Relaxed structures from a DFT study of these cases:
- a 2-atom Mo cluster on α-cristobalite SiO2(101) with 4.9 Si-H per nm²
- a single Mo adatom on α-cristobalite SiO2(101) with 4.9 Si-H per nm²
- a 3-atom Mo cluster on α-cristobalite SiO2(101) with 4.9 Si-H per nm²
- a 4-atom Mo cluster on α-cristobalite SiO2(101) with 4.9 Si-H per nm²
- a 5-atom Mo cluster on α-cristobalite SiO2(101) with 4.9 Si-H per nm²
- a 6-atom Mo cluster on α-cristobalite SiO2(101) with 4.9 Si-H per nm²

They can include metastable forms and reference structures, such as a clean host or a free molecule. Learned potentials proposed many of the starting structures, and made any amorphous part.

A slab (H16Mo4O56Si32), relaxed in rev-vdW-DF2 with the first 40 atoms held:
108
Lattice="12.8567 0 0 -2.0524 12.6918 0 0 0 26.7" pbc="T T F"
H 7.08 2.814 2
H 3.353 5.987 2
H -0.375 9.16 2
H 8.755 12.333 2
H 1.73 0.184 2.474
H 10.859 3.357 2.474
H 7.132 6.53 2.474
H 3.405 9.703 2.474
O 5.86 1.102 3.332
O 2.133 4.275 3.332
O 11.262 7.448 3.332
O 7.535 10.621 3.332
Si 6.589 2.542 3.355
Si 2.862 5.715 3.355
Si -0.866 8.888 3.355
Si 8.264 12.061 3.355
Si 2.254 0.294 3.843
O 9.267 0.518 3.774
Si 11.383 3.467 3.843
O 5.539 3.691 3.774
Si 7.656 6.64 3.843
O 1.812 6.864 3.774
Si 3.929 9.813 3.843
O 10.941 10.037 3.774
O 0 2.816 3.898
O 9.129 5.989 3.898
O 5.402 9.162 3.898
O 1.675 12.335 3.898
Si 5.232 0.017 4.345
O 2.383 1.84 4.29
Si 1.505 3.19 4.345
O 11.512 5.013 4.29
Si 10.634 6.363 4.345
O 7.785 8.186 4.29
Si 6.907 9.536 4.345
O 4.058 11.359 4.29
O 7.806 2.578 4.414
O 4.078 5.75 4.414
O 0.351 8.923 4.414
O 9.48 12.096 4.414
Si 9.105 1.715 4.865
O 10.417 2.672 4.892
Si 5.375 4.886 4.864
O 6.687 5.844 4.893
Si 1.648 8.062 4.863
O 2.961 9.019 4.891
Si 10.78 11.235 4.865
O -0.766 12.194 4.891
O 5.275 0.64 5.85
O 1.539 3.823 5.847
O 10.683 7.012 5.839
O 6.952 10.178 5.844
O 8.888 1.113 6.357
O 5.151 4.274 6.358
O 1.413 7.46 6.351
O 10.568 10.635 6.359
Si 0.979 3.552 7.344
O 9.371 5.242 7.262
Si 10.096 6.696 7.318
O 5.577 8.463 7.277
Si 6.351 9.891 7.325
Si 4.713 0.386 7.35
O 0.265 2.092 7.369
O 1.872 11.656 7.38
O 3.695 1.596 7.736
O 9.016 7.84 7.736
O 5.309 11.062 7.744
Si 5.813 4.472 7.83
O -0.088 4.703 7.758
Si 2.036 7.613 7.847
O 10.995 0.576 7.91
Si 9.521 1.258 7.852
O 7.267 3.768 7.896
O 3.496 6.902 7.905
O -0.207 10.087 7.946
Si -1.677 10.773 7.861
O 5.954 6.04 8.22
O 9.694 2.817 8.286
Si 5.001 7.365 8.339
O 2.23 9.175 8.267
O -1.504 12.326 8.318
Si 12.497 0.988 8.395
O 2.194 3.63 8.432
Si 8.788 4.17 8.353
O 11.269 6.742 8.444
O 7.535 9.887 8.448
Si 1.304 10.513 8.398
O 5.909 0.428 8.451
Si 8.864 9.033 8.84
O 8.543 0.491 8.893
Si 3.494 2.753 8.865
O 4.816 3.752 8.937
Si -0.261 5.89 8.875
O 1.038 6.873 8.891
O 10.172 9.999 8.877
Si 5.166 12.238 8.876
H 8.837 4.761 9.718
H 5.031 7.916 9.719
H 12.511 1.511 9.778
H 1.342 11.007 9.79
H 3.319 2.198 10.219
H -0.445 5.336 10.228
H 8.693 8.457 10.211
H 4.973 11.674 10.223
Mo 5.435 4.694 11.218
Mo 7.848 6.665 11.547
Mo 7.286 4.215 12.004
Mo 5.893 7.029 12.106

A slab (H16Mo4O56Si32), relaxed in PBEsol with the first 40 atoms held:
108
Lattice="12.8567 0 0 -2.0524 12.6918 0 0 0 26.7" pbc="T T F"
H 7.08 2.814 2
H 3.353 5.987 2
H -0.375 9.16 2
H 8.755 12.333 2
H 1.73 0.184 2.474
H 10.859 3.357 2.474
H 7.132 6.53 2.474
H 3.405 9.703 2.474
O 5.86 1.102 3.332
O 2.133 4.275 3.332
O 11.262 7.448 3.332
O 7.535 10.621 3.332
Si 6.589 2.542 3.355
Si 2.862 5.715 3.355
Si -0.866 8.888 3.355
Si 8.264 12.061 3.355
Si 2.254 0.294 3.843
O 9.267 0.518 3.774
Si 11.383 3.467 3.843
O 5.539 3.691 3.774
Si 7.656 6.64 3.843
O 1.812 6.864 3.774
Si 3.929 9.813 3.843
O 10.941 10.037 3.774
O 0 2.816 3.898
O 9.129 5.989 3.898
O 5.402 9.162 3.898
O 1.675 12.335 3.898
Si 5.232 0.017 4.345
O 2.383 1.84 4.29
Si 1.505 3.19 4.345
O 11.512 5.013 4.29
Si 10.634 6.363 4.345
O 7.785 8.186 4.29
Si 6.907 9.536 4.345
O 4.058 11.359 4.29
O 7.806 2.578 4.414
O 4.078 5.75 4.414
O 0.351 8.923 4.414
O 9.48 12.096 4.414
Si 9.107 1.719 4.857
O 10.416 2.673 4.885
Si 5.379 4.892 4.86
O 6.687 5.848 4.882
Si 1.652 8.065 4.857
O 2.959 9.023 4.883
Si 10.779 11.234 4.861
O -0.768 12.191 4.882
O 1.553 3.812 5.846
O 10.643 6.993 5.847
O 6.912 10.198 5.815
O 5.286 0.631 5.855
O 8.908 1.139 6.365
O 5.186 4.308 6.361
O 1.452 7.477 6.354
O 10.569 10.647 6.358
Si 6.506 9.869 7.342
Si 4.767 0.321 7.356
O 0.364 2.031 7.359
Si 1.051 3.499 7.353
O 9.481 5.252 7.411
Si 10.179 6.722 7.383
O 5.832 8.402 7.42
O 2.024 11.553 7.368
Si 9.587 1.273 7.833
O 3.703 1.445 7.821
Si 5.838 4.426 7.846
O -0.032 4.607 7.815
O 3.629 6.97 7.796
Si 2.132 7.583 7.826
O -0.142 10.099 7.826
Si -1.629 10.748 7.836
O 5.374 10.961 7.801
O 11.056 0.608 7.864
O 7.32 3.769 7.864
O 9.135 7.838 7.894
O 9.699 2.8 8.349
O 2.244 9.12 8.342
O 7.821 10.062 8.252
O -1.472 12.289 8.341
O 6.002 0.382 8.431
Si 12.557 0.963 8.388
O 2.286 3.569 8.405
Si 8.805 4.165 8.403
O 5.976 5.956 8.358
O 11.466 6.772 8.372
Si 5.103 7.328 8.399
Si 1.342 10.469 8.373
Si 5.25 12.2 8.828
O 8.65 0.426 8.885
Si 3.564 2.681 8.878
O 4.901 3.598 8.88
Si -0.144 5.856 8.861
O 1.223 6.737 8.866
O 10.328 9.943 8.923
Si 8.862 8.998 9.046
H 12.548 1.494 9.772
H 8.772 4.661 9.8
H 4.997 7.835 9.786
H 7.498 8.286 9.812
H 1.306 11.003 9.757
H -0.373 5.371 10.239
H 3.348 2.182 10.253
H 5.115 11.723 10.277
Mo 7.124 11.182 10.753
Mo 9.656 10.371 11.093
Mo 8.228 8.842 11.411
Mo 7.788 11.17 12.705

A slab (H16Mo4O56Si32), relaxed in rev-vdW-DF2 with the first 40 atoms held:
108
Lattice="12.8567 0 0 -2.0524 12.6918 0 0 0 26.7" pbc="T T F"
H 7.08 2.814 2
H 3.353 5.987 2
H -0.375 9.16 2
H 8.755 12.333 2
H 1.73 0.184 2.474
H 10.859 3.357 2.474
H 7.132 6.53 2.474
H 3.405 9.703 2.474
O 5.86 1.102 3.332
O 2.133 4.275 3.332
O 11.262 7.448 3.332
O 7.535 10.621 3.332
Si 6.589 2.542 3.355
Si 2.862 5.715 3.355
Si -0.866 8.888 3.355
Si 8.264 12.061 3.355
Si 2.254 0.294 3.843
O 9.267 0.518 3.774
Si 11.383 3.467 3.843
O 5.539 3.691 3.774
Si 7.656 6.64 3.843
O 1.812 6.864 3.774
Si 3.929 9.813 3.843
O 10.941 10.037 3.774
O 0 2.816 3.898
O 9.129 5.989 3.898
O 5.402 9.162 3.898
O 1.675 12.335 3.898
Si 5.232 0.017 4.345
O 2.383 1.84 4.29
Si 1.505 3.19 4.345
O 11.512 5.013 4.29
Si 10.634 6.363 4.345
O 7.785 8.186 4.29
Si 6.907 9.536 4.345
O 4.058 11.359 4.29
O 7.806 2.578 4.414
O 4.078 5.75 4.414
O 0.351 8.923 4.414
O 9.48 12.096 4.414
Si 9.105 1.715 4.865
O 10.417 2.672 4.894
Si 5.378 4.889 4.867
O 6.688 5.848 4.892
Si 1.65 8.062 4.863
O 2.96 9.022 4.892
Si 10.777 11.232 4.865
O -0.766 12.191 4.892
O 1.554 3.824 5.845
O 10.651 7.006 5.845
O 6.915 10.205 5.819
O 5.283 0.649 5.851
O 8.9 1.12 6.37
O 5.178 4.286 6.362
O 1.435 7.458 6.354
O 10.557 10.626 6.356
Si 4.748 0.33 7.347
O 0.343 2.026 7.331
Si 1.029 3.5 7.346
Si 6.491 9.876 7.344
O 2.018 11.55 7.346
O 9.467 5.246 7.38
Si 10.163 6.723 7.373
O 5.809 8.406 7.409
Si 9.583 1.255 7.841
O 3.668 1.446 7.809
Si 5.835 4.406 7.849
O -0.062 4.608 7.805
O 3.621 6.93 7.786
Si 2.127 7.561 7.825
O -0.137 10.071 7.817
Si -1.627 10.725 7.83
O 5.36 10.974 7.805
O 11.049 0.572 7.876
O 7.318 3.74 7.87
O 9.107 7.836 7.875
O 9.718 2.793 8.334
O 5.987 5.946 8.343
O 2.263 9.107 8.324
O 7.792 10.055 8.283
O -1.459 12.275 8.322
O 5.978 0.399 8.43
Si 12.56 0.948 8.373
O 2.253 3.567 8.418
Si 8.811 4.154 8.389
O 11.438 6.771 8.387
Si 5.096 7.312 8.385
Si 1.351 10.455 8.356
Si 5.223 12.212 8.838
O 8.629 0.435 8.904
Si 3.538 2.677 8.882
O 4.883 3.591 8.885
Si -0.168 5.85 8.868
O 1.205 6.731 8.873
O 10.324 9.924 8.917
Si 8.846 8.983 9.048
H 12.566 1.488 9.749
H 1.317 10.991 9.736
H 8.788 4.662 9.778
H 4.977 7.814 9.767
H 7.547 8.194 9.819
H 3.326 2.165 10.248
H -0.392 5.353 10.238
H 5.077 11.722 10.261
Mo 7.202 11.22 10.916
Mo 9.711 10.327 11.125
Mo 8.255 8.807 11.441
Mo 7.922 11.126 12.856

A slab (H16Mo5O56Si32), relaxed in r2SCAN+rVV10 with the first 40 atoms held:
109
Lattice="12.8567 0 0 -2.0524 12.6918 0 0 0 26.7" pbc="T T F"
H 7.08 2.814 2
H 3.353 5.987 2
H -0.375 9.16 2
H 8.755 12.333 2
H 1.73 0.184 2.474
H 10.859 3.357 2.474
H 7.132 6.53 2.474
H 3.405 9.703 2.474
O 5.86 1.102 3.332
O 2.133 4.275 3.332
O 11.262 7.448 3.332
O 7.535 10.621 3.332
Si 6.589 2.542 3.355
Si 2.862 5.715 3.355
Si -0.866 8.888 3.355
Si 8.264 12.061 3.355
Si 2.254 0.294 3.843
O 9.267 0.518 3.774
Si 11.383 3.467 3.843
O 5.539 3.691 3.774
Si 7.656 6.64 3.843
O 1.812 6.864 3.774
Si 3.929 9.813 3.843
O 10.941 10.037 3.774
O 0 2.816 3.898
O 9.129 5.989 3.898
O 5.402 9.162 3.898
O 1.675 12.335 3.898
Si 5.232 0.017 4.345
O 2.383 1.84 4.29
Si 1.505 3.19 4.345
O 11.512 5.013 4.29
Si 10.634 6.363 4.345
O 7.785 8.186 4.29
Si 6.907 9.536 4.345
O 4.058 11.359 4.29
O 7.806 2.578 4.414
O 4.078 5.75 4.414
O 0.351 8.923 4.414
O 9.48 12.096 4.414
Si 9.104 1.719 4.842
Si 5.378 4.893 4.845
Si 1.649 8.067 4.843
O 10.407 2.675 4.864
O 6.68 5.846 4.864
O 2.953 9.019 4.864
Si 10.775 11.235 4.852
O -0.776 12.19 4.862
O 5.264 0.643 5.835
O 1.525 3.829 5.835
O 10.694 7 5.823
O 6.918 10.161 5.83
O 8.904 1.13 6.328
O 5.187 4.301 6.334
O 1.451 7.48 6.335
O 10.565 10.647 6.337
Si 4.698 0.385 7.321
O 0.209 2.133 7.32
Si 0.973 3.55 7.323
O 9.297 5.362 7.301
Si 10.057 6.791 7.281
Si 6.392 9.937 7.338
O 1.884 11.651 7.331
O 5.607 8.517 7.396
O 9.096 8.013 7.633
O 3.657 1.556 7.715
O 5.355 11.124 7.709
Si 9.507 1.318 7.814
Si 5.774 4.473 7.829
O -0.07 4.708 7.766
Si 2.052 7.654 7.824
Si -1.703 10.811 7.832
O 10.967 0.641 7.919
O 7.246 3.819 7.946
O 3.515 6.989 7.932
O -0.226 10.139 7.907
O 9.674 2.888 8.182
O 5.906 6.026 8.243
O -1.514 12.379 8.212
Si 12.484 1.015 8.34
Si 8.768 4.221 8.32
O 2.184 9.204 8.254
Si 1.278 10.544 8.344
O 5.89 0.425 8.41
O 2.174 3.585 8.402
O 11.269 6.748 8.38
Si 5.027 7.378 8.38
O 7.609 9.996 8.38
O 8.497 0.603 8.847
Si 3.491 2.733 8.819
O 4.782 3.705 8.843
Si -0.249 5.934 8.798
O 1.043 6.889 8.836
Si 5.174 12.289 8.82
O 10.182 10.098 8.896
Si 8.684 8.9 8.977
H 7.574 7.793 9.487
H 12.543 1.525 9.72
H 8.889 4.735 9.707
H 1.312 11.056 9.725
H 5.038 7.832 9.786
H 3.308 2.181 10.165
H -0.532 5.479 10.189
H 5.005 11.735 10.168
Mo 10.2 6.903 10.839
Mo 10.097 9.21 10.859
Mo 7.755 7.808 11.387
Mo 8.418 9.619 12.467
Mo 9.503 7.293 12.93

A slab (H16Mo5O56Si32), relaxed in r2SCAN+rVV10 with the first 40 atoms held:
109
Lattice="12.8567 0 0 -2.0524 12.6918 0 0 0 26.7" pbc="T T F"
H 7.08 2.814 2
H 3.353 5.987 2
H -0.375 9.16 2
H 8.755 12.333 2
H 1.73 0.184 2.474
H 10.859 3.357 2.474
H 7.132 6.53 2.474
H 3.405 9.703 2.474
O 5.86 1.102 3.332
O 2.133 4.275 3.332
O 11.262 7.448 3.332
O 7.535 10.621 3.332
Si 6.589 2.542 3.355
Si 2.862 5.715 3.355
Si -0.866 8.888 3.355
Si 8.264 12.061 3.355
Si 2.254 0.294 3.843
O 9.267 0.518 3.774
Si 11.383 3.467 3.843
O 5.539 3.691 3.774
Si 7.656 6.64 3.843
O 1.812 6.864 3.774
Si 3.929 9.813 3.843
O 10.941 10.037 3.774
O 0 2.816 3.898
O 9.129 5.989 3.898
O 5.402 9.162 3.898
O 1.675 12.335 3.898
Si 5.232 0.017 4.345
O 2.383 1.84 4.29
Si 1.505 3.19 4.345
O 11.512 5.013 4.29
Si 10.634 6.363 4.345
O 7.785 8.186 4.29
Si 6.907 9.536 4.345
O 4.058 11.359 4.29
O 7.806 2.578 4.414
O 4.078 5.75 4.414
O 0.351 8.923 4.414
O 9.48 12.096 4.414
Si 5.378 4.893 4.842
Si 1.651 8.065 4.843
Si 10.783 11.241 4.85
Si 9.098 1.714 4.864
O 10.407 2.668 4.865
O 6.68 5.849 4.865
O 2.952 9.021 4.865
O -0.774 12.198 4.864
O 5.181 0.691 5.798
O 1.526 3.822 5.835
O 10.655 6.995 5.835
O 7.005 10.158 5.825
O 5.173 4.318 6.334
O 1.461 7.468 6.331
O 8.873 1.154 6.364
O 10.639 10.661 6.353
Si 4.667 0.539 7.312
Si 0.917 3.624 7.315
Si 10.066 6.77 7.319
O 5.474 8.644 7.31
Si 6.331 10.025 7.278
O 0.118 2.22 7.356
O 9.297 5.35 7.355
O 5.427 11.317 7.52
O 1.805 11.825 7.457
O 3.649 1.738 7.681
O -0.096 4.835 7.664
O 9.041 7.963 7.694
Si 5.744 4.565 7.825
Si 2.013 7.694 7.831
Si 9.418 1.316 7.882
Si -1.696 10.895 7.868
O 10.9 0.664 7.971
O 7.191 3.88 7.992
O 3.482 7.046 8.013
O 5.924 6.149 8.136
O -0.224 10.272 8.113
O 2.152 9.268 8.166
O -1.588 12.459 8.246
O 5.951 0.637 8.256
O 9.591 2.886 8.264
Si 5.01 7.47 8.315
Si 12.405 1.096 8.373
O 2.089 3.676 8.428
Si 8.718 4.24 8.386
O 11.251 6.82 8.419
O 7.486 9.934 8.424
Si 1.327 10.627 8.415
Si 3.447 2.876 8.819
Si -0.277 5.976 8.806
Si 8.849 9.134 8.799
O 10.113 10.138 8.841
Si 4.938 12.194 8.843
O 4.698 3.907 8.862
O 0.998 6.973 8.852
O 8.45 0.58 8.951
H 3.768 10.998 9.099
H 5.176 7.957 9.716
H 12.467 1.6 9.754
H 8.804 4.756 9.762
H 1.445 11.005 9.881
H -0.441 5.381 10.136
H 3.297 2.289 10.156
H 8.656 8.576 10.15
Mo 5.776 10.008 10.898
Mo 3.394 11.175 10.878
Mo 5.944 12.331 10.986
Mo 6.072 0.197 12.189
Mo 4.693 10.447 12.78

A slab (H16Mo5O56Si32), relaxed in r2SCAN+rVV10 with the first 40 atoms held:
109
Lattice="12.8567 0 0 -2.0524 12.6918 0 0 0 26.7" pbc="T T F"
H 7.08 2.814 2
H 3.353 5.987 2
H -0.375 9.16 2
H 8.755 12.333 2
H 1.73 0.184 2.474
H 10.859 3.357 2.474
H 7.132 6.53 2.474
H 3.405 9.703 2.474
O 5.86 1.102 3.332
O 2.133 4.275 3.332
O 11.262 7.448 3.332
O 7.535 10.621 3.332
Si 6.589 2.542 3.355
Si 2.862 5.715 3.355
Si -0.866 8.888 3.355
Si 8.264 12.061 3.355
Si 2.254 0.294 3.843
O 9.267 0.518 3.774
Si 11.383 3.467 3.843
O 5.539 3.691 3.774
Si 7.656 6.64 3.843
O 1.812 6.864 3.774
Si 3.929 9.813 3.843
O 10.941 10.037 3.774
O 0 2.816 3.898
O 9.129 5.989 3.898
O 5.402 9.162 3.898
O 1.675 12.335 3.898
Si 5.232 0.017 4.345
O 2.383 1.84 4.29
Si 1.505 3.19 4.345
O 11.512 5.013 4.29
Si 10.634 6.363 4.345
O 7.785 8.186 4.29
Si 6.907 9.536 4.345
O 4.058 11.359 4.29
O 7.806 2.578 4.414
O 4.078 5.75 4.414
O 0.351 8.923 4.414
O 9.48 12.096 4.414
Si 9.104 1.719 4.843
Si 5.378 4.892 4.846
Si 1.65 8.067 4.844
O 10.408 2.675 4.866
O 6.681 5.847 4.865
O 2.953 9.02 4.867
Si 10.774 11.234 4.855
O -0.775 12.189 4.864
O 5.264 0.647 5.835
O 1.528 3.827 5.835
O 10.703 7.004 5.823
O 6.906 10.162 5.829
O 8.901 1.132 6.33
O 5.19 4.297 6.335
O 1.454 7.479 6.336
O 10.557 10.648 6.341
Si 4.691 0.397 7.321
O 0.2 2.135 7.32
Si 0.964 3.554 7.32
O 9.264 5.366 7.26
Si 10.037 6.791 7.268
Si 6.378 9.953 7.339
O 1.878 11.663 7.336
O 5.58 8.54 7.418
O 9.077 8.018 7.609
O 3.65 1.573 7.706
O -0.08 4.718 7.746
O 5.351 11.15 7.705
Si 9.501 1.33 7.818
Si 5.764 4.481 7.836
Si 2.037 7.661 7.832
Si -1.711 10.808 7.838
O 10.958 0.649 7.931
O -0.229 10.145 7.9
O 7.235 3.825 7.976
O 3.498 6.992 7.963
O 9.671 2.904 8.173
O 5.898 6.039 8.234
O -1.526 12.378 8.219
Si 12.478 1.019 8.345
Si 8.763 4.236 8.306
O 2.177 9.212 8.254
Si 1.27 10.553 8.345
O 5.88 0.445 8.414
O 2.157 3.591 8.409
O 11.226 6.721 8.396
Si 5.015 7.386 8.393
O 7.604 10.013 8.37
Si 3.478 2.742 8.819
O 4.763 3.724 8.848
Si -0.269 5.927 8.797
O 1.007 6.906 8.833
Si 5.166 12.31 8.823
O 8.486 0.627 8.855
O 10.186 10.084 8.906
Si 8.661 8.895 8.962
H 7.535 7.805 9.446
H 12.545 1.533 9.723
H 8.918 4.778 9.684
H 1.299 11.062 9.726
H 5.042 7.824 9.807
H 3.299 2.181 10.162
H -0.536 5.45 10.18
H 4.997 11.748 10.168
Mo 10.086 6.873 10.777
Mo 10.056 9.178 10.859
Mo 7.666 7.852 11.345
Mo 8.403 9.582 12.513
Mo 9.392 7.217 12.878

A slab (H16Mo5O56Si32), relaxed in r2SCAN+rVV10 with the first 40 atoms held:
109
Lattice="12.8567 0 0 -2.0524 12.6918 0 0 0 26.7" pbc="T T F"
H 7.08 2.814 2
H 3.353 5.987 2
H -0.375 9.16 2
H 8.755 12.333 2
H 1.73 0.184 2.474
H 10.859 3.357 2.474
H 7.132 6.53 2.474
H 3.405 9.703 2.474
O 5.86 1.102 3.332
O 2.133 4.275 3.332
O 11.262 7.448 3.332
O 7.535 10.621 3.332
Si 6.589 2.542 3.355
Si 2.862 5.715 3.355
Si -0.866 8.888 3.355
Si 8.264 12.061 3.355
Si 2.254 0.294 3.843
O 9.267 0.518 3.774
Si 11.383 3.467 3.843
O 5.539 3.691 3.774
Si 7.656 6.64 3.843
O 1.812 6.864 3.774
Si 3.929 9.813 3.843
O 10.941 10.037 3.774
O 0 2.816 3.898
O 9.129 5.989 3.898
O 5.402 9.162 3.898
O 1.675 12.335 3.898
Si 5.232 0.017 4.345
O 2.383 1.84 4.29
Si 1.505 3.19 4.345
O 11.512 5.013 4.29
Si 10.634 6.363 4.345
O 7.785 8.186 4.29
Si 6.907 9.536 4.345
O 4.058 11.359 4.29
O 7.806 2.578 4.414
O 4.078 5.75 4.414
O 0.351 8.923 4.414
O 9.48 12.096 4.414
Si 9.105 1.718 4.845
Si 5.379 4.897 4.848
Si 1.645 8.069 4.836
Si 10.776 11.237 4.844
O 10.407 2.675 4.864
O 6.682 5.849 4.865
O 2.958 9.009 4.866
O -0.776 12.192 4.864
O 10.67 6.989 5.835
O 6.931 10.175 5.83
O 5.309 0.592 5.858
O 1.542 3.787 5.853
O 8.902 1.114 6.32
O 1.384 7.466 6.307
O 10.552 10.634 6.321
O 5.188 4.355 6.357
Si 4.696 0.287 7.316
O 0.214 2.067 7.324
Si 0.975 3.492 7.337
O 9.382 5.253 7.308
Si 10.115 6.693 7.319
O 5.626 8.456 7.292
Si 6.369 9.904 7.315
O 1.864 11.574 7.318
O 3.692 1.509 7.678
O 9.058 7.836 7.745
Si 9.485 1.245 7.821
O -0.042 4.668 7.768
O 3.488 6.913 7.776
Si 2.025 7.611 7.773
O -0.197 10.067 7.82
Si -1.657 10.748 7.797
O 5.314 11.043 7.754
O 10.96 0.58 7.906
Si 5.774 4.498 7.857
O 7.244 3.852 7.952
O 9.635 2.803 8.243
O 2.261 9.164 8.192
Si 12.474 0.951 8.34
Si 4.95 7.377 8.279
O -1.529 12.301 8.251
O 2.171 3.482 8.436
Si 8.782 4.17 8.354
O 5.864 6.047 8.354
O 11.318 6.717 8.398
O 7.587 9.898 8.379
O 5.851 0.332 8.496
Si 1.256 10.529 8.469
O 8.486 0.494 8.82
Si 3.525 2.673 8.787
O 4.783 3.682 8.836
Si -0.222 5.88 8.835
O 1.07 6.858 8.827
Si 8.895 9.046 8.816
O 10.209 9.988 8.828
Si 5.209 12.112 9.038
H 4.79 8.044 9.625
H 12.526 1.465 9.719
H 8.87 4.694 9.725
H 3.458 2.048 10.135
Mo 3.49 10.021 10.097
H -0.394 5.362 10.195
H 8.697 8.524 10.173
Mo 5.013 0.046 10.545
Mo 1.354 11.121 10.884
Mo 4.888 11.669 11.455
H 6.396 0.73 11.653
H 3.676 0.158 11.808
Mo 3.232 10.04 12.254

A slab (H16Mo5O56Si32), relaxed in PBEsol with the first 40 atoms held:
109
Lattice="12.8567 0 0 -2.0524 12.6918 0 0 0 26.7" pbc="T T F"
H 7.08 2.814 2
H 3.353 5.987 2
H -0.375 9.16 2
H 8.755 12.333 2
H 1.73 0.184 2.474
H 10.859 3.357 2.474
H 7.132 6.53 2.474
H 3.405 9.703 2.474
O 5.86 1.102 3.332
O 2.133 4.275 3.332
O 11.262 7.448 3.332
O 7.535 10.621 3.332
Si 6.589 2.542 3.355
Si 2.862 5.715 3.355
Si -0.866 8.888 3.355
Si 8.264 12.061 3.355
Si 2.254 0.294 3.843
O 9.267 0.518 3.774
Si 11.383 3.467 3.843
O 5.539 3.691 3.774
Si 7.656 6.64 3.843
O 1.812 6.864 3.774
Si 3.929 9.813 3.843
O 10.941 10.037 3.774
O 0 2.816 3.898
O 9.129 5.989 3.898
O 5.402 9.162 3.898
O 1.675 12.335 3.898
Si 5.232 0.017 4.345
O 2.383 1.84 4.29
Si 1.505 3.19 4.345
O 11.512 5.013 4.29
Si 10.634 6.363 4.345
O 7.785 8.186 4.29
Si 6.907 9.536 4.345
O 4.058 11.359 4.29
O 7.806 2.578 4.414
O 4.078 5.75 4.414
O 0.351 8.923 4.414
O 9.48 12.096 4.414
Si 9.1 1.713 4.88
O 10.413 2.668 4.88
Si 5.381 4.893 4.855
O 6.687 5.85 4.882
Si 1.653 8.065 4.854
O 2.959 9.022 4.882
Si 10.787 11.24 4.864
O -0.768 12.201 4.88
O 5.176 0.684 5.809
O 1.526 3.813 5.849
O 10.655 6.985 5.849
O 7.014 10.145 5.84
O 8.868 1.168 6.395
O 5.171 4.333 6.36
O 1.451 7.472 6.35
O 10.655 10.669 6.38
Si 4.652 0.537 7.328
Si 0.901 3.613 7.329
Si 10.054 6.757 7.335
O 5.441 8.639 7.309
Si 6.315 10.017 7.289
O 0.086 2.211 7.363
O 9.277 5.335 7.371
O 5.417 11.329 7.497
O 1.77 11.829 7.482
O 3.637 1.752 7.684
O -0.114 4.834 7.669
O 9.024 7.959 7.702
Si 9.395 1.316 7.932
Si 5.726 4.58 7.865
Si 1.994 7.694 7.862
Si -1.702 10.903 7.913
O 10.878 0.651 8.029
O 7.168 3.877 8.055
O 3.462 7.032 8.055
O 5.92 6.165 8.2
O 2.148 9.268 8.213
O -0.233 10.277 8.205
O 5.934 0.633 8.283
O 9.575 2.886 8.34
O -1.596 12.469 8.31
Si 12.385 1.108 8.42
Si 8.701 4.249 8.441
Si 4.989 7.486 8.351
O 2.055 3.662 8.472
O 11.226 6.811 8.459
O 7.452 9.914 8.466
Si 1.331 10.638 8.478
Si 3.43 2.87 8.849
Si -0.293 5.96 8.835
Si 8.834 9.119 8.828
O 4.668 3.926 8.904
O 0.979 6.972 8.892
O 10.091 10.142 8.876
Si 4.909 12.158 8.853
O 8.427 0.567 9.006
H 3.741 10.947 9.087
H 12.458 1.639 9.803
H 8.8 4.793 9.818
H 5.143 8.01 9.762
H 1.444 11.012 9.973
H 3.294 2.262 10.192
H -0.451 5.351 10.174
H 8.652 8.552 10.189
Mo 5.708 9.989 10.819
Mo 3.344 11.167 10.859
Mo 5.868 12.318 11
Mo 6.009 0.119 12.25
Mo 4.636 10.357 12.704
